Relaxed structures from a DFT study of Mn on Ga's site at the P core of the 30° Shockley partial in GaP (F-43m)

They can include metastable forms and reference structures, such as a clean host or a free molecule. Learned potentials proposed many of the starting structures, and made any amorphous part.

The defect in the dipole's cell (Ga287MnP288, charge -3, net moment 5 μB), relaxed in r2SCAN:
576
Lattice="20.6184 -18.908 0.9328 19.5518 18.908 -0.8187 0 0 15.4207" pbc="T T T"
P 12.012 9.04 -0.34
Ga 27.625 9.843 -0.273
P 16.534 5.896 -0.175
Ga 25.442 6.681 -0.195
P 18.74 9.034 -0.153
P 25.414 9.034 -0.197
Ga 14.255 9.82 -0.221
P 14.281 12.188 -0.194
Ga 16.593 3.536 -0.115
Ga 23.286 3.535 -0.092
P 23.225 5.892 -0.143
Ga 18.763 6.676 -0.143
Ga 20.968 9.82 -0.145
P 20.971 12.176 -0.108
Ga 16.524 12.968 -0.12
Ga 23.196 12.969 -0.132
P 23.218 15.317 -0.054
P 16.581 15.329 -0.035
Ga 18.824 16.131 -0.006
P 12.502 -0.448 0.071
Ga 12.49 -2.813 0.239
Ga 25.822 -2.747 0.23
P 28.166 -6.67 0.393
Ga 10.325 -6.068 0.417
P 10.353 -3.768 0.41
P 30.421 -3.447 0.39
Ga 30.405 -5.835 0.483
P 8.073 -6.732 0.578
Ga 5.877 -2.765 0.705
Ga 32.69 -2.7 0.83
P 5.995 -0.445 0.995
Ga 3.846 0.374 0.978
P 39.602 -0.409 1.074
Ga 37.416 0.397 1.127
P 32.862 -0.353 1.234
P 4.088 2.746 1.198
Ga 6.382 3.482 1.334
Ga 33.163 3.605 1.445
P 6.395 5.875 1.357
P 9.271 -0.622 1.542
P 33.201 5.952 1.478
Ga 8.643 6.651 1.515
P 10.987 2.679 1.646
P 30.95 2.888 1.611
Ga 28.759 6.734 1.61
P 28.747 9.073 1.63
Ga 10.891 9.858 1.562
Ga 13.201 3.516 1.732
P 13.163 5.889 1.66
P 26.559 5.903 1.725
Ga 15.395 6.674 1.738
P 15.385 9.04 1.719
Ga 24.307 9.828 1.741
P 17.731 2.749 1.834
P 24.404 2.749 1.84
Ga 19.948 3.534 1.846
Ga 26.612 3.544 1.778
P 19.888 5.893 1.792
Ga 22.11 6.679 1.785
P 22.084 9.035 1.777
Ga 17.619 9.821 1.772
P 17.633 12.182 1.809
P 24.307 12.179 1.775
Ga 19.866 12.972 1.829
P 28.881 -0.389 1.883
Ga 11.341 0.327 1.935
Ga 24.531 0.39 1.938
P 19.907 15.33 1.911
Ga 22.139 16.137 1.897
P 15.695 -0.402 1.984
P 22.322 -0.403 1.973
Ga 17.884 0.392 1.967
P 18.005 -16.141 2.13
Ga 20.236 -15.349 2.108
P 20.233 -3.544 2.101
Ga 15.785 -2.762 2.104
Ga 22.454 -2.76 2.108
P 20.298 -12.984 2.175
Ga 15.866 -12.181 2.224
Ga 22.536 -12.205 2.196
P 15.869 -9.826 2.241
P 22.551 -9.838 2.212
Ga 18.09 -9.044 2.203
P 18.068 -6.686 2.18
P 24.777 -6.692 2.226
Ga 13.621 -5.926 2.234
Ga 20.29 -5.903 2.17
P 13.593 -3.574 2.175
P 26.969 -3.536 2.2
Ga 29.2 -2.709 2.241
Ga 30.934 0.63 2.244
Ga 11.432 -9.097 2.348
Ga 24.79 -9.06 2.263
P 11.429 -6.768 2.348
Ga 27.012 -5.899 2.294
Ga 9.223 -2.881 2.27
P 29.279 -9.867 2.398
P 31.53 -6.665 2.445
Ga 6.972 -5.916 2.527
P 6.982 -3.578 2.595
Ga 33.782 -5.911 2.656
P 33.832 -3.548 2.74
Ga 36.099 -2.777 2.835
P 2.685 -0.406 2.871
Ga 0.511 0.398 2.92
P 36.323 -0.418 3.041
Mn 7.424 0.252 2.986
Ga 34.136 0.362 3.135
P 7.541 2.697 3.255
P 34.244 2.753 3.331
Ga 32.099 6.729 3.427
Ga 9.774 3.458 3.507
P 9.793 5.855 3.465
P 29.859 6.023 3.541
P 12.02 9.056 3.514
Ga 29.885 3.702 3.55
Ga 12.017 6.675 3.563
Ga 14.259 9.833 3.636
Ga 27.635 9.848 3.576
P 14.363 2.744 3.695
P 27.725 2.761 3.699
Ga 16.585 3.532 3.742
P 16.532 5.894 3.681
P 23.23 5.894 3.711
Ga 18.76 6.675 3.713
Ga 25.447 6.69 3.658
P 18.741 9.034 3.702
P 25.42 9.043 3.656
Ga 20.969 9.822 3.709
P 14.278 12.201 3.664
P 20.975 12.178 3.744
Ga 16.521 12.975 3.74
Ga 23.201 12.977 3.716
Ga 27.797 0.378 3.827
P 21.073 2.746 3.786
Ga 23.285 3.535 3.762
P 16.571 15.335 3.832
P 23.232 15.325 3.791
P 12.352 -0.423 3.932
P 18.998 -0.399 3.908
P 25.603 -0.403 3.904
Ga 14.533 0.386 3.876
Ga 21.202 0.388 3.891
Ga 18.814 16.134 3.856
P 21.331 -16.141 4.028
P 16.898 -3.545 4.043
Ga 19.107 -2.757 4.019
Ga 23.59 -15.362 4.054
Ga 16.902 -15.349 4.074
P 16.963 -12.984 4.137
P 23.648 -12.99 4.123
Ga 19.189 -12.198 4.11
P 19.201 -9.834 4.13
Ga 21.431 -9.053 4.134
P 21.411 -6.69 4.109
Ga 16.949 -5.901 4.107
Ga 23.642 -5.91 4.137
P 23.586 -3.549 4.06
Ga 12.451 -2.779 4.083
Ga 25.814 -2.755 4.094
Ga 25.901 -12.225 4.203
P 25.919 -9.845 4.204
Ga 14.758 -9.044 4.179
P 14.737 -6.692 4.162
P 28.169 -6.669 4.247
P 10.276 -3.614 4.23
P 30.436 -3.444 4.241
P 12.546 -9.84 4.266
Ga 28.161 -9.054 4.302
Ga 10.299 -5.948 4.259
Ga 30.41 -5.835 4.337
P 8.077 -6.719 4.425
Ga 5.89 -2.725 4.578
Ga 32.726 -2.733 4.674
Ga 31.002 0.627 4.725
P 5.935 -0.399 4.798
Ga 3.802 0.388 4.819
P 39.566 -0.405 4.953
Ga 37.373 0.396 5.014
P 4.083 2.757 5.041
P 33.048 -0.412 5.081
Ga 6.385 3.5 5.127
P 6.395 5.886 5.211
Ga 33.184 3.611 5.28
P 33.21 5.957 5.334
P 30.986 2.873 5.428
Ga 8.647 6.648 5.36
Ga 10.892 9.859 5.417
P 9.009 -0.528 5.458
P 10.973 2.69 5.491
P 13.16 5.888 5.515
Ga 28.756 6.75 5.492
P 28.744 9.089 5.495
Ga 13.188 3.513 5.59
Ga 26.604 3.551 5.614
P 19.887 5.891 5.647
P 26.557 5.911 5.581
Ga 15.392 6.673 5.593
Ga 22.109 6.678 5.638
P 15.386 9.039 5.573
P 22.083 9.034 5.631
Ga 17.621 9.82 5.627
Ga 24.305 9.828 5.595
P 24.302 12.177 5.626
P 29.059 -0.34 5.729
P 17.725 2.749 5.69
P 24.398 2.751 5.696
Ga 19.944 3.532 5.702
P 17.638 12.18 5.662
Ga 19.871 12.973 5.681
Ga 22.15 16.14 5.74
P 15.655 -0.398 5.826
P 22.3 -0.405 5.842
Ga 11.118 0.323 5.816
Ga 17.856 0.391 5.814
Ga 24.5 0.391 5.817
P 19.917 15.33 5.762
P 17.994 -16.142 5.989
Ga 20.228 -15.349 5.963
P 20.296 -12.984 6.031
Ga 22.535 -12.202 6.048
P 18.065 -6.684 6.04
Ga 20.287 -5.904 6.029
P 13.562 -3.551 6.023
P 20.228 -3.545 5.962
Ga 15.761 -2.755 5.956
Ga 22.448 -2.762 5.967
Ga 15.871 -12.176 6.078
P 15.871 -9.822 6.1
P 22.554 -9.834 6.066
Ga 24.793 -9.055 6.116
Ga 18.091 -9.042 6.061
P 24.786 -6.685 6.08
Ga 13.608 -5.903 6.087
Ga 27.024 -5.888 6.147
P 26.992 -3.519 6.052
Ga 29.23 -2.677 6.09
Ga 11.42 -9.055 6.197
P 11.404 -6.714 6.184
Ga 9.154 -2.741 6.154
P 29.281 -9.868 6.254
P 31.528 -6.664 6.304
Ga 6.968 -5.926 6.374
P 6.971 -3.595 6.445
Ga 33.778 -5.908 6.522
P 33.821 -3.544 6.62
Ga 36.084 -2.766 6.703
P 2.682 -0.402 6.725
Ga 7.221 0.307 6.723
Ga 0.514 0.402 6.779
P 36.257 -0.402 6.939
Ga 34.052 0.42 7.055
P 7.492 2.685 7.08
P 34.233 2.785 7.196
P 9.773 5.832 7.322
Ga 32.091 6.733 7.277
Ga 9.766 3.427 7.353
Ga 29.892 3.599 7.384
P 29.874 5.955 7.385
Ga 12.005 6.659 7.416
P 12.015 9.044 7.37
Ga 27.628 9.863 7.432
P 14.357 2.744 7.55
P 27.707 2.777 7.543
P 16.531 5.894 7.536
Ga 25.442 6.688 7.515
P 25.417 9.043 7.512
Ga 14.257 9.823 7.49
P 14.283 12.19 7.517
Ga 27.875 0.424 7.62
P 21.069 2.745 7.642
Ga 16.578 3.531 7.597
Ga 23.284 3.536 7.619
P 23.225 5.894 7.567
Ga 18.759 6.675 7.568
P 18.742 9.036 7.558
Ga 20.97 9.825 7.564
P 20.979 12.183 7.599
Ga 16.526 12.97 7.591
Ga 23.206 12.982 7.569
P 23.239 15.336 7.645
P 25.663 -0.392 7.729
Ga 14.496 0.382 7.725
P 16.585 15.33 7.678
Ga 18.829 16.132 7.708
P 12.308 -0.407 7.776
P 18.965 -0.399 7.764
Ga 21.174 0.386 7.752
P 21.333 -16.138 7.879
Ga 23.59 -15.352 7.892
Ga 16.903 -15.346 7.935
P 16.878 -3.54 7.897
P 23.595 -3.545 7.911
Ga 12.422 -2.758 7.941
Ga 19.092 -2.757 7.874
Ga 25.824 -2.746 7.941
P 16.964 -12.982 7.993
P 23.647 -12.984 7.978
Ga 19.191 -12.198 7.966
P 19.205 -9.834 7.984
Ga 21.435 -9.052 7.989
Ga 14.749 -9.039 8.032
P 14.721 -6.684 8.015
P 21.417 -6.689 7.962
Ga 16.937 -5.898 7.962
Ga 23.648 -5.907 7.99
Ga 25.898 -12.215 8.051
P 12.53 -9.823 8.115
P 25.917 -9.84 8.059
P 28.167 -6.671 8.103
Ga 10.286 -5.915 8.113
P 10.244 -3.584 8.083
P 30.422 -3.447 8.102
Ga 28.161 -9.054 8.155
Ga 30.406 -5.836 8.195
P 8.072 -6.71 8.279
Ga 5.911 -2.754 8.411
Ga 32.691 -2.701 8.542
P 6.01 -0.399 8.632
Ga 3.837 0.389 8.644
P 39.601 -0.409 8.812
P 32.862 -0.355 8.947
Ga 37.415 0.396 8.854
P 4.071 2.758 8.889
Ga 6.355 3.505 8.975
P 6.391 5.887 9.057
Ga 33.164 3.604 9.154
P 33.203 5.952 9.184
Ga 8.645 6.646 9.215
P 30.951 2.889 9.321
Ga 28.761 6.743 9.319
P 28.744 9.085 9.336
Ga 10.892 9.855 9.272
P 10.97 2.688 9.351
Ga 13.187 3.514 9.444
P 13.157 5.887 9.371
P 26.561 5.909 9.434
Ga 15.391 6.672 9.449
P 15.385 9.039 9.43
Ga 24.303 9.825 9.449
P 9.068 -0.539 9.514
P 17.717 2.746 9.545
P 24.405 2.751 9.549
Ga 26.613 3.548 9.487
P 19.883 5.889 9.503
Ga 22.106 6.676 9.495
P 22.081 9.033 9.487
Ga 17.62 9.822 9.483
P 17.639 12.184 9.519
P 24.298 12.175 9.482
Ga 19.874 12.975 9.538
P 28.882 -0.39 9.592
Ga 24.532 0.391 9.644
Ga 19.938 3.529 9.557
P 19.925 15.335 9.622
Ga 22.164 16.139 9.602
P 15.611 -0.396 9.692
P 22.324 -0.403 9.677
Ga 11.157 0.333 9.711
Ga 17.824 0.387 9.674
P 18.005 -16.142 9.842
Ga 20.236 -15.348 9.818
P 20.232 -3.545 9.808
Ga 15.745 -2.753 9.814
Ga 22.453 -2.761 9.816
P 20.298 -12.984 9.887
Ga 15.867 -12.181 9.932
Ga 22.536 -12.203 9.905
P 15.87 -9.826 9.947
P 22.552 -9.837 9.923
Ga 18.091 -9.045 9.912
P 18.068 -6.686 9.886
P 24.778 -6.691 9.937
Ga 13.597 -5.896 9.944
Ga 20.29 -5.905 9.879
P 13.54 -3.542 9.881
P 26.971 -3.536 9.91
Ga 24.79 -9.057 9.972
P 11.384 -6.683 10.049
Ga 27.014 -5.9 10.004
Ga 9.159 -2.762 10.046
Ga 29.201 -2.709 9.951
Ga 30.934 0.631 9.954
P 29.28 -9.87 10.109
Ga 11.411 -9.034 10.052
P 31.53 -6.668 10.157
Ga 6.963 -5.936 10.23
P 6.974 -3.604 10.3
Ga 33.782 -5.912 10.367
P 33.833 -3.549 10.452
Ga 36.1 -2.779 10.547
P 2.75 -0.402 10.586
Ga 0.551 0.396 10.642
Ga 7.248 0.363 10.575
P 36.319 -0.42 10.761
Ga 34.134 0.362 10.849
P 7.479 2.72 10.93
P 34.246 2.752 11.04
Ga 32.096 6.734 11.123
Ga 9.762 3.432 11.204
P 9.772 5.834 11.182
P 29.858 6.025 11.247
P 12.013 9.042 11.227
Ga 29.885 3.703 11.258
Ga 12.005 6.656 11.274
Ga 14.254 9.825 11.346
Ga 27.636 9.843 11.287
P 14.348 2.736 11.408
P 27.725 2.761 11.407
P 16.526 5.888 11.392
P 23.229 5.893 11.42
Ga 18.756 6.672 11.424
Ga 25.446 6.69 11.367
P 18.74 9.033 11.412
P 25.418 9.043 11.366
Ga 20.969 9.823 11.419
P 14.277 12.196 11.374
Ga 16.522 12.972 11.45
Ga 23.209 12.976 11.429
Ga 27.797 0.378 11.535
P 21.073 2.745 11.492
Ga 16.576 3.525 11.455
Ga 23.285 3.534 11.471
P 20.98 12.182 11.456
P 16.576 15.333 11.541
P 23.249 15.333 11.509
P 18.995 -0.401 11.593
P 25.603 -0.403 11.611
Ga 14.474 0.377 11.621
Ga 21.199 0.387 11.588
Ga 18.822 16.133 11.564
P 21.338 -16.141 11.738
P 16.892 -3.546 11.737
Ga 19.102 -2.759 11.72
P 12.261 -0.42 11.705
Ga 23.59 -15.358 11.756
Ga 16.904 -15.35 11.785
P 16.964 -12.985 11.846
P 23.648 -12.989 11.835
Ga 19.19 -12.199 11.821
P 19.202 -9.835 11.838
Ga 21.432 -9.054 11.845
P 21.413 -6.692 11.817
Ga 16.946 -5.902 11.809
Ga 23.643 -5.911 11.847
P 23.587 -3.55 11.768
Ga 12.427 -2.769 11.821
Ga 25.814 -2.755 11.803
Ga 25.898 -12.219 11.907
P 12.542 -9.832 11.949
P 25.918 -9.842 11.913
Ga 14.757 -9.042 11.88
P 14.733 -6.691 11.855
Ga 28.162 -9.055 12.011
P 28.169 -6.671 11.958
Ga 10.273 -5.904 12.003
Ga 30.409 -5.836 12.047
P 10.226 -3.547 12.003
P 30.435 -3.445 11.952
P 8.068 -6.723 12.137
Ga 5.932 -2.785 12.272
Ga 32.724 -2.734 12.384
Ga 30.998 0.629 12.434
P 6.106 -0.425 12.477
Ga 3.903 0.385 12.525
P 39.585 -0.406 12.662
Ga 37.385 0.396 12.724
P 33.042 -0.412 12.792
P 4.085 2.756 12.751
Ga 6.356 3.52 12.849
P 6.392 5.895 12.917
Ga 33.183 3.611 12.985
P 33.208 5.957 13.032
P 30.984 2.874 13.137
Ga 8.646 6.649 13.077
Ga 10.891 9.856 13.128
P 10.94 2.662 13.219
P 13.147 5.87 13.23
Ga 28.755 6.744 13.201
P 28.744 9.082 13.205
Ga 13.181 3.492 13.304
Ga 26.604 3.549 13.323
P 26.555 5.908 13.29
Ga 15.385 6.663 13.304
Ga 22.109 6.675 13.348
P 15.38 9.031 13.283
P 22.08 9.03 13.342
Ga 17.617 9.816 13.337
Ga 24.302 9.817 13.306
P 24.293 12.166 13.345
P 29.056 -0.339 13.439
P 17.731 2.747 13.397
P 24.398 2.749 13.405
Ga 19.948 3.532 13.41
P 19.887 5.89 13.356
P 17.638 12.177 13.372
Ga 19.872 12.971 13.392
P 15.699 -0.408 13.51
P 22.301 -0.405 13.542
Ga 17.888 0.39 13.507
Ga 24.5 0.39 13.522
P 19.921 15.33 13.472
Ga 22.156 16.137 13.458
P 18 -16.142 13.7
Ga 20.236 -15.351 13.677
P 20.297 -12.986 13.742
P 18.066 -6.686 13.742
Ga 20.288 -5.905 13.735
P 13.583 -3.574 13.72
P 20.229 -3.546 13.664
Ga 15.779 -2.765 13.66
Ga 22.449 -2.762 13.673
Ga 11.177 0.33 13.69
Ga 15.871 -12.178 13.784
Ga 22.537 -12.205 13.763
P 15.871 -9.824 13.801
P 22.554 -9.837 13.778
Ga 24.793 -9.057 13.829
Ga 18.091 -9.044 13.767
P 24.785 -6.687 13.791
Ga 13.619 -5.926 13.791
P 26.991 -3.519 13.762
Ga 29.229 -2.677 13.799
Ga 11.426 -9.086 13.89
P 11.418 -6.751 13.873
Ga 27.022 -5.888 13.857
P 29.279 -9.869 13.966
P 31.527 -6.666 14.014
Ga 9.175 -2.906 14.037
Ga 6.962 -5.963 14.091
Ga 33.778 -5.91 14.231
P 6.957 -3.632 14.178
P 33.821 -3.545 14.328
Ga 36.084 -2.766 14.41
P 2.746 -0.405 14.425
Ga 0.558 0.397 14.473
Ga 7.065 0.35 14.516
P 36.254 -0.401 14.64
P 9.19 -0.626 14.716
Ga 34.049 0.424 14.761
P 7.463 2.703 14.794
P 34.231 2.789 14.904
P 9.766 5.829 15.04
Ga 32.095 6.716 14.982
Ga 9.759 3.426 15.085
Ga 29.89 3.595 15.095
P 29.874 5.949 15.095
Ga 12.002 6.654 15.131
Ga 27.871 0.422 15.331
P 14.375 2.74 15.26
P 27.705 2.775 15.254
P 25.659 -0.392 15.439
Ga 14.642 0.39 15.434
P 21.073 2.745 15.351
P 18.988 -0.4 15.465
Ga 21.19 0.386 15.457
P 21.345 -16.142 15.593
Ga 23.601 -15.364 15.627
Ga 16.903 -15.344 15.644
P 16.897 -3.549 15.6
P 23.593 -3.544 15.621
Ga 19.106 -2.758 15.58
P 16.962 -12.98 15.702
P 23.651 -12.993 15.69
Ga 19.189 -12.197 15.676
P 19.203 -9.833 15.694
Ga 14.754 -9.053 15.739
Ga 21.433 -9.052 15.7
P 14.734 -6.7 15.718
P 21.415 -6.688 15.672
Ga 16.947 -5.906 15.669
Ga 23.646 -5.907 15.701
Ga 25.901 -12.224 15.775
P 12.538 -9.846 15.813
P 25.918 -9.845 15.771
Ga 28.159 -9.053 15.867
